Relaxed surfaces of CeB2C2 (P4/mbm)

Miller indices refer to the conventional cell with roughly a = 5.4 Å, c = 3.9 Å. A slab's termination, or an adsorbate's site, needn't be the most stable one. Unless it was free, the lattice is the bulk crystal's, which may come from another functional.

A (001) slab (24 B, 24 C and 12 Ce atoms, net moment 1.7 μB), relaxed in RPBE:
60
Lattice="5.4052 0 0 0 10.8103 0 0 0 27.0189" pbc="T T F"
Ce 0.028 0.076 7.995
Ce 2.732 8.02 7.989
B 3.431 0.769 9.661
C 1.813 0.868 9.704
C 4.545 1.827 9.742
B 4.661 3.467 9.695
B 1.958 4.641 9.695
C 1.843 6.281 9.744
C 4.515 7.239 9.702
B 0.729 7.339 9.658
B 4.671 8.843 9.701
C 0.886 8.967 9.663
C 3.589 9.95 9.661
B 1.969 10.074 9.698
B 0.746 1.985 9.759
C 0.861 3.586 9.805
C 3.564 4.521 9.804
B 3.448 6.123 9.762
Ce 2.694 2.692 11.542
Ce 5.396 5.417 11.542
Ce 2.702 8.123 11.623
Ce 5.404 10.797 11.626
B 3.442 0.743 13.518
C 1.827 0.872 13.522
C 4.53 1.831 13.497
B 0.74 1.961 13.501
B 4.659 3.446 13.475
C 0.868 3.575 13.48
C 3.571 4.534 13.479
B 1.956 4.663 13.474
B 3.442 6.148 13.501
C 1.827 6.278 13.497
C 4.53 7.236 13.522
B 0.74 7.366 13.518
B 4.659 8.851 13.544
C 0.868 8.98 13.539
C 3.571 9.939 13.54
B 1.956 10.068 13.544
Ce 2.702 2.717 15.396
Ce 5.404 5.392 15.393
Ce 5.396 0.012 15.477
Ce 2.694 8.097 15.477
C 0.861 8.992 17.214
C 3.564 9.926 17.215
B 3.448 0.718 17.257
C 1.843 0.876 17.275
C 4.515 1.834 17.316
B 4.671 3.438 17.318
B 1.969 4.669 17.321
C 1.813 6.273 17.315
C 4.545 7.232 17.277
B 0.746 7.39 17.26
B 4.661 8.872 17.323
B 1.958 10.046 17.324
B 0.729 1.934 17.36
C 0.886 3.562 17.356
C 3.589 4.545 17.358
B 3.431 6.174 17.358
Ce 2.732 2.615 19.03
Ce 0.028 5.482 19.023

A (001) slab with H added as an adsorbate (48 B, 48 C, 24 Ce and 1 H atoms, net moment 5.9 μB), relaxed in RPBE with the first 76 atoms held:
121
Lattice="10.8103 0 0 0 10.8103 0 0 0 27.0189" pbc="T T F"
Ce 0.028 0.076 6.745
Ce 5.433 0.076 6.745
Ce 2.732 8.02 6.739
Ce 8.137 8.02 6.739
B 3.431 0.769 8.411
B 8.836 0.769 8.411
B 4.661 3.467 8.445
B 10.066 3.467 8.445
B 1.958 4.641 8.445
B 7.364 4.641 8.445
B 0.729 7.339 8.408
B 6.134 7.339 8.408
C 0.886 8.967 8.413
C 6.291 8.967 8.413
C 3.589 9.95 8.411
C 8.994 9.95 8.411
B 1.969 10.074 8.448
B 7.375 10.074 8.448
C 1.813 0.868 8.454
C 7.219 0.868 8.454
C 4.545 1.827 8.492
C 9.951 1.827 8.492
B 0.746 1.985 8.509
B 6.151 1.985 8.509
B 3.448 6.123 8.512
B 8.854 6.123 8.512
C 1.843 6.281 8.494
C 7.248 6.281 8.494
C 4.515 7.239 8.452
C 9.921 7.239 8.452
B 4.671 8.843 8.451
B 10.076 8.843 8.451
C 0.861 3.586 8.555
C 6.266 3.586 8.555
C 3.564 4.521 8.554
C 8.969 4.521 8.554
Ce 2.694 2.692 10.292
Ce 8.099 2.692 10.292
Ce 5.396 5.417 10.292
Ce 10.801 5.417 10.292
Ce 2.702 8.123 10.373
Ce 8.107 8.123 10.373
Ce -0.001 10.797 10.376
Ce 5.404 10.797 10.376
C 4.53 1.831 12.247
C 9.935 1.831 12.247
B 4.659 3.446 12.225
B 10.064 3.446 12.225
C 0.868 3.575 12.23
C 6.274 3.575 12.23
C 3.571 4.534 12.229
C 8.976 4.534 12.229
B 1.956 4.663 12.224
B 7.362 4.663 12.224
C 1.827 6.278 12.247
C 7.232 6.278 12.247
B 3.442 0.743 12.268
B 8.847 0.743 12.268
C 1.827 0.872 12.272
C 7.232 0.872 12.272
B 0.74 1.961 12.251
B 6.145 1.961 12.251
B 3.442 6.148 12.251
B 8.847 6.148 12.251
C 4.53 7.236 12.272
C 9.935 7.236 12.272
B 0.74 7.366 12.268
B 6.145 7.366 12.268
B 4.659 8.851 12.294
B 10.064 8.851 12.294
C 0.868 8.98 12.289
C 6.274 8.98 12.289
C 3.571 9.939 12.29
C 8.976 9.939 12.29
B 1.956 10.068 12.294
B 7.362 10.068 12.294
Ce 2.7 2.714 14.146
Ce 8.112 2.716 14.131
Ce 0 5.391 14.141
Ce 5.401 5.392 14.143
Ce 5.396 0.011 14.23
Ce 10.802 0.012 14.237
Ce 2.691 8.095 14.235
Ce 8.102 8.1 14.226
B 3.453 0.721 16.023
B 8.854 0.721 16.016
C 7.25 0.879 16.022
B 7.38 4.67 16.035
C 7.221 6.275 16.049
C 4.548 7.233 16.037
C 9.947 7.235 16.036
B 0.743 7.385 16.03
B 6.153 7.393 16.001
C 0.862 8.989 15.973
C 6.268 8.994 15.965
C 3.565 9.928 15.973
C 8.97 9.929 15.966
C 1.846 0.877 16.05
C 4.52 1.833 16.054
C 9.921 1.835 16.079
B 0.729 1.934 16.119
B 6.134 1.935 16.092
B 4.672 3.436 16.057
B 10.075 3.437 16.067
C 0.885 3.563 16.102
C 6.293 3.564 16.079
C 3.591 4.546 16.125
C 8.996 4.546 16.093
B 1.969 4.671 16.059
B 3.434 6.175 16.133
B 8.84 6.175 16.114
C 1.814 6.272 16.083
B 4.662 8.873 16.081
B 10.064 8.871 16.078
B 1.959 10.047 16.087
B 7.365 10.05 16.073
Ce 2.715 2.667 17.798
Ce 8.102 2.658 17.77
Ce 0.049 5.425 17.814
Ce 5.493 5.475 17.764
H 1.417 4.071 19.214
